Relaxed structures from a DFT study of COOH adsorbed on Si-terminated IrSi(011) (axes b < a < c)

They can include metastable forms and reference structures, such as a clean host or a free molecule. Learned potentials proposed many of the starting structures, and made any amorphous part.

A slab (CHIr48O2Si48), relaxed in rev-vdW-DF2 with the first 48 atoms held:
100
Lattice="13.176 0 0 -5.5698 11.9409 0 0 0 22.5" pbc="T T F"
Si 6.923 2.416 6
Si -0.296 2.818 6
Si 2.237 5.401 6
Si 8.194 5.803 6
Si -2.449 8.386 6
Si 3.507 8.788 6
Si 6.04 11.371 6
Si -1.179 11.774 6
Ir 0.398 0.6 6.788
Ir 4.62 2.107 6.788
Ir 8.888 3.585 6.788
Ir -0.066 5.092 6.788
Ir 4.201 6.571 6.788
Ir 8.423 8.078 6.788
Ir -0.485 9.556 6.788
Ir 3.737 11.063 6.788
Ir 6.696 0.194 7.05
Ir 10.963 1.672 7.05
Ir 2.009 3.179 7.05
Ir 6.277 4.657 7.05
Ir -2.677 6.164 7.05
Ir 1.59 7.643 7.05
Ir 5.812 9.15 7.05
Ir -3.096 10.628 7.05
Si 2.703 0.961 7.837
Si 8.66 1.364 7.837
Si 11.193 3.947 7.837
Si 3.973 4.349 7.837
Si 6.506 6.932 7.837
Si -0.713 7.334 7.837
Si 1.82 9.917 7.837
Si 7.777 10.319 7.837
Si 12.434 0.724 8.916
Si 5.215 1.126 8.916
Si 7.747 3.709 8.916
Si 0.528 4.111 8.916
Si 3.061 6.694 8.916
Si 9.018 7.096 8.916
Si -1.625 9.68 8.916
Si 4.331 10.082 8.916
Ir 10.131 0.415 9.704
Ir 1.222 1.894 9.704
Ir 5.444 3.401 9.704
Ir 9.712 4.879 9.704
Ir 0.758 6.386 9.704
Ir 5.025 7.864 9.704
Ir -3.929 9.371 9.704
Ir 0.339 10.849 9.704
Ir 7.527 1.508 9.913
Ir -1.377 2.976 9.915
Ir 2.837 4.487 9.909
Ir 7.111 5.957 9.912
Ir -1.849 7.475 9.91
Ir 2.434 8.95 9.912
Ir -2.257 11.927 9.909
Ir 6.641 10.454 9.994
Si 3.515 2.273 10.747
Si -1.172 5.256 10.741
Si 4.828 5.63 10.739
Si 7.316 8.236 10.728
Si 0.137 8.622 10.738
Si 2.632 11.233 10.731
Si -4.528 11.61 10.738
Si 9.511 2.651 10.753
Si 0.112 2.149 11.888
Si 6.143 2.503 11.887
Si 8.595 5.134 11.88
Si 1.452 5.485 11.879
Si 3.96 8.106 11.885
Si -3.226 8.482 11.871
Si -0.763 11.105 11.879
Si 5.262 11.482 11.875
Ir 6.851 0.289 12.581
Ir 10.991 1.861 12.621
Ir 2.168 3.279 12.594
Ir 6.299 4.827 12.611
Ir -2.531 6.271 12.571
Ir 1.626 7.828 12.573
Ir -3.054 10.812 12.598
Ir 4.203 1.35 12.808
Ir 8.383 2.891 12.812
Ir -0.487 4.346 12.81
Ir 3.697 5.864 12.772
Ir 7.974 7.33 12.778
Ir -0.987 8.854 12.802
Ir 5.911 9.293 12.794
Ir 3.305 10.321 12.799
Ir 7.511 11.832 12.786
Si 9.094 0.661 13.414
Si 1.864 1.064 13.412
Si 4.418 3.63 13.425
Si 10.355 4.062 13.416
Si -0.265 6.625 13.406
Si 8.282 9.59 13.425
Si 0.982 10.015 13.413
Si 5.686 6.945 13.54
C 5.508 8.984 14.712
O 5.437 7.753 15.133
H 5.385 10.767 15.26
O 5.334 9.877 15.671

A slab (CHIr48O2Si48), relaxed in rev-vdW-DF2 with the first 48 atoms held:
100
Lattice="13.176 0 0 -5.5698 11.9409 0 0 0 22.5" pbc="T T F"
Si 6.923 2.416 6
Si -0.296 2.818 6
Si 2.237 5.401 6
Si 8.194 5.803 6
Si -2.449 8.386 6
Si 3.507 8.788 6
Si 6.04 11.371 6
Si -1.179 11.774 6
Ir 0.398 0.6 6.788
Ir 4.62 2.107 6.788
Ir 8.888 3.585 6.788
Ir -0.066 5.092 6.788
Ir 4.201 6.571 6.788
Ir 8.423 8.078 6.788
Ir -0.485 9.556 6.788
Ir 3.737 11.063 6.788
Ir 6.696 0.194 7.05
Ir 10.963 1.672 7.05
Ir 2.009 3.179 7.05
Ir 6.277 4.657 7.05
Ir -2.677 6.164 7.05
Ir 1.59 7.643 7.05
Ir 5.812 9.15 7.05
Ir -3.096 10.628 7.05
Si 2.703 0.961 7.837
Si 8.66 1.364 7.837
Si 11.193 3.947 7.837
Si 3.973 4.349 7.837
Si 6.506 6.932 7.837
Si -0.713 7.334 7.837
Si 1.82 9.917 7.837
Si 7.777 10.319 7.837
Si 12.434 0.724 8.916
Si 5.215 1.126 8.916
Si 7.747 3.709 8.916
Si 0.528 4.111 8.916
Si 3.061 6.694 8.916
Si 9.018 7.096 8.916
Si -1.625 9.68 8.916
Si 4.331 10.082 8.916
Ir 10.131 0.415 9.704
Ir 1.222 1.894 9.704
Ir 5.444 3.401 9.704
Ir 9.712 4.879 9.704
Ir 0.758 6.386 9.704
Ir 5.025 7.864 9.704
Ir -3.929 9.371 9.704
Ir 0.339 10.849 9.704
Ir 7.526 1.5 9.912
Ir 2.833 4.482 9.901
Ir 7.109 5.954 9.91
Ir -1.855 7.493 9.896
Ir 2.426 8.944 9.904
Ir 6.637 10.457 9.91
Ir -2.263 11.923 9.905
Ir -1.347 3.021 10.017
Si 3.526 2.26 10.719
Si -1.19 5.318 10.685
Si 4.81 5.631 10.729
Si 7.311 8.238 10.726
Si 0.132 8.622 10.732
Si 2.627 11.225 10.732
Si -4.557 11.589 10.733
Si 9.509 2.632 10.758
Si 0.071 2.01 11.871
Si 6.12 2.459 11.877
Si 8.56 5.075 11.871
Si 1.403 5.44 11.869
Si 3.883 8.069 11.874
Si -3.265 8.411 11.872
Si -0.79 11.062 11.878
Si 5.228 11.422 11.891
Ir 2.135 3.192 12.521
Ir -2.522 6.184 12.521
Ir 1.565 7.778 12.549
Ir 6.827 0.242 12.575
Ir 6.254 4.801 12.572
Ir 5.941 9.192 12.568
Ir -3.1 10.753 12.557
Ir 10.935 1.778 12.656
Ir 4.182 1.303 12.778
Ir 8.34 2.843 12.796
Ir -0.526 4.156 12.752
Ir 3.642 5.821 12.776
Ir 7.976 7.262 12.77
Ir -1.038 8.814 12.78
Ir 3.28 10.246 12.773
Ir 7.471 11.766 12.809
Si 9.064 0.579 13.428
Si 1.86 0.986 13.413
Si 4.375 3.589 13.387
Si 10.292 4.017 13.429
Si 5.628 6.985 13.405
Si 8.202 9.533 13.413
Si 0.951 9.96 13.41
Si -0.343 6.628 13.457
C -0.076 4.565 14.647
O -0.029 5.807 15.024
H 0.096 2.8 15.242
O 0.135 3.705 15.625

A slab (CHIr48O2Si48), relaxed in rev-vdW-DF2 with the first 48 atoms held:
100
Lattice="13.176 0 0 -5.5698 11.9409 0 0 0 22.5" pbc="T T F"
Si 6.923 2.416 6
Si -0.296 2.818 6
Si 2.237 5.401 6
Si 8.194 5.803 6
Si -2.449 8.386 6
Si 3.507 8.788 6
Si 6.04 11.371 6
Si -1.179 11.774 6
Ir 0.398 0.6 6.788
Ir 4.62 2.107 6.788
Ir 8.888 3.585 6.788
Ir -0.066 5.092 6.788
Ir 4.201 6.571 6.788
Ir 8.423 8.078 6.788
Ir -0.485 9.556 6.788
Ir 3.737 11.063 6.788
Ir 6.696 0.194 7.05
Ir 10.963 1.672 7.05
Ir 2.009 3.179 7.05
Ir 6.277 4.657 7.05
Ir -2.677 6.164 7.05
Ir 1.59 7.643 7.05
Ir 5.812 9.15 7.05
Ir -3.096 10.628 7.05
Si 2.703 0.961 7.837
Si 8.66 1.364 7.837
Si 11.193 3.947 7.837
Si 3.973 4.349 7.837
Si 6.506 6.932 7.837
Si -0.713 7.334 7.837
Si 1.82 9.917 7.837
Si 7.777 10.319 7.837
Si 12.434 0.724 8.916
Si 5.215 1.126 8.916
Si 7.747 3.709 8.916
Si 0.528 4.111 8.916
Si 3.061 6.694 8.916
Si 9.018 7.096 8.916
Si -1.625 9.68 8.916
Si 4.331 10.082 8.916
Ir 10.131 0.415 9.704
Ir 1.222 1.894 9.704
Ir 5.444 3.401 9.704
Ir 9.712 4.879 9.704
Ir 0.758 6.386 9.704
Ir 5.025 7.864 9.704
Ir -3.929 9.371 9.704
Ir 0.339 10.849 9.704
Ir 7.522 1.503 9.914
Ir -1.379 2.971 9.906
Ir 2.838 4.488 9.909
Ir 7.117 5.971 9.924
Ir 2.432 8.944 9.913
Ir 6.641 10.461 9.909
Ir -2.26 11.93 9.911
Ir -1.855 7.463 9.962
Si 3.516 2.27 10.735
Si 9.504 2.649 10.731
Si -1.154 5.248 10.724
Si 4.817 5.635 10.748
Si 7.308 8.253 10.733
Si 0.17 8.608 10.715
Si 2.626 11.23 10.743
Si -4.554 11.607 10.746
Si 0.108 2.13 11.876
Si 6.136 2.496 11.885
Si 8.597 5.135 11.885
Si 1.452 5.495 11.875
Si 3.905 8.104 11.884
Si -3.258 8.471 11.858
Si -0.771 11.106 11.881
Si 5.252 11.434 11.881
Ir 6.845 0.286 12.599
Ir 10.983 1.824 12.569
Ir 2.15 3.273 12.567
Ir 6.291 4.826 12.596
Ir 1.604 7.81 12.618
Ir 5.959 9.229 12.582
Ir -3.081 10.799 12.587
Ir -0.998 8.843 12.705
Ir 4.188 1.346 12.801
Ir 8.384 2.88 12.797
Ir -0.488 4.347 12.775
Ir 3.683 5.86 12.813
Ir -2.547 6.308 12.763
Ir 7.979 7.309 12.816
Ir 3.305 10.295 12.796
Ir 7.491 11.83 12.808
Si 9.099 0.629 13.409
Si 1.86 1.056 13.414
Si 4.406 3.624 13.414
Si 10.383 3.99 13.374
Si 5.652 7.02 13.429
Si 8.209 9.598 13.412
Si 0.956 9.997 13.414
Si -0.203 6.596 13.557
C -2.275 6.745 14.703
H 9.12 7.136 15.082
O -1.061 6.722 15.175
O -3.194 7.079 15.579
